Relaxed structures: Pm-3m Ni3Ge(100) on Fm-3m Cu(100)

1 cell of Ni3Ge(100) on 2 of Cu(100), with [001] along [001]; the film is strained by +1.3% and +1.3% in the plane and −1.2% along its normal. The learned potential PET-MAD placed the film on the substrate, for up to three pairs of terminations. DFT then relaxed up to 6 Å on each side of the interface, with the rest of the substrate held and the rest of the film rigid, and the same atoms of each slab alone.

The interface (14 Cu, 4 Ge and 12 Ni atoms), relaxed in r2SCAN+rVV10:
30
Lattice="2.5239 2.5239 0 -2.5239 2.5239 0 0 0 38.4" pbc="T T F"
Cu 0 2.523 7.077
Cu 0 5.047 7.077
Cu -1.263 3.784 8.795
Cu 1.261 3.784 8.795
Cu 0.001 0.001 10.573
Cu 0.001 2.525 10.573
Cu -1.262 1.262 12.327
Cu 1.262 1.262 12.327
Cu -2.523 2.523 14.076
Cu 0.001 2.523 14.088
Cu -1.261 3.784 15.843
Cu 1.263 3.784 15.843
Cu 0.002 2.521 17.589
Cu 0.002 5.045 17.596
Ni -1.26 3.782 19.309
Ni 1.264 3.782 19.309
Ge 0.002 2.52 20.986
Ni 0.002 5.043 21.018
Ni -1.259 3.781 22.735
Ni 1.264 3.781 22.735
Ge 0.003 2.519 24.468
Ni 0.003 5.043 24.468
Ni -1.259 3.781 26.208
Ni 1.264 3.781 26.208
Ge 0.004 2.519 27.918
Ni 0.002 5.044 27.941
Ni -1.257 1.261 29.676
Ni -1.257 3.783 29.675
Ni -2.519 2.521 31.364
Ge 0.007 2.522 31.356

The strained slab of Pm-3m Ni3Ge(100) alone (4 Ge and 12 Ni atoms), relaxed in r2SCAN+rVV10:
16
Lattice="2.5239 2.5239 0 -2.5239 2.5239 0 0 0 25.6" pbc="T T F"
Ni -1.258 3.779 6.8
Ni 1.266 3.779 6.8
Ge 0.004 2.517 8.409
Ni 0.004 5.041 8.461
Ni -1.258 3.778 10.167
Ni 1.266 3.778 10.167
Ge 0.004 2.516 11.899
Ni 0.004 5.04 11.899
Ni -1.258 3.778 13.639
Ni 1.266 3.778 13.639
Ge 0.006 2.516 15.348
Ni 0.003 5.041 15.371
Ni -1.255 1.258 17.106
Ni -1.256 3.78 17.106
Ni -2.517 2.517 18.794
Ge 0.008 2.519 18.786

The interface (14 Cu, 4 Ge and 12 Ni atoms), relaxed in r2SCAN+rVV10:
30
Lattice="2.5239 2.5239 0 -2.5239 2.5239 0 0 0 38.4" pbc="T T F"
Cu 0 2.523 7.019
Cu 0 5.047 7.019
Cu -1.263 3.784 8.737
Cu 1.261 3.784 8.737
Cu 0.001 0.001 10.514
Cu 0.001 2.525 10.514
Cu -1.262 1.262 12.268
Cu 1.262 1.262 12.268
Cu -0.001 2.524 14.023
Cu 2.523 2.524 14.022
Cu 1.26 1.262 15.808
Cu 1.261 3.786 15.758
Cu -0.002 2.525 17.558
Cu 2.522 2.524 17.558
Ni 1.259 1.262 19.373
Ge 1.259 3.786 19.437
Ni -0.003 2.525 21.126
Ni 2.521 2.524 21.126
Ni 1.259 1.262 22.858
Ge 1.259 3.786 22.881
Ni -0.003 2.525 24.603
Ni 2.521 2.524 24.603
Ni 1.259 1.263 26.342
Ge 1.259 3.787 26.342
Ni -0.005 2.525 28.069
Ni 2.52 2.525 28.069
Ni 1.259 1.265 29.795
Ge 1.259 3.786 29.811
Ni -0.001 0.002 31.433
Ni -0.003 2.526 31.434

The strained slab of Pm-3m Ni3Ge(100) alone (4 Ge and 12 Ni atoms), relaxed in r2SCAN+rVV10:
16
Lattice="2.5239 2.5239 0 -2.5239 2.5239 0 0 0 25.6" pbc="T T F"
Ni 1.259 1.262 6.782
Ge 1.259 3.785 6.809
Ni -0.003 2.524 8.49
Ni 2.521 2.524 8.49
Ni 1.259 1.262 10.213
Ge 1.259 3.785 10.257
Ni -0.003 2.523 11.964
Ni 2.521 2.523 11.964
Ni 1.259 1.262 13.703
Ge 1.259 3.785 13.703
Ni -0.005 2.523 15.43
Ni 2.519 2.524 15.43
Ni 1.259 1.264 17.155
Ge 1.258 3.785 17.172
Ni -0.001 0.001 18.794
Ni -0.003 2.525 18.795
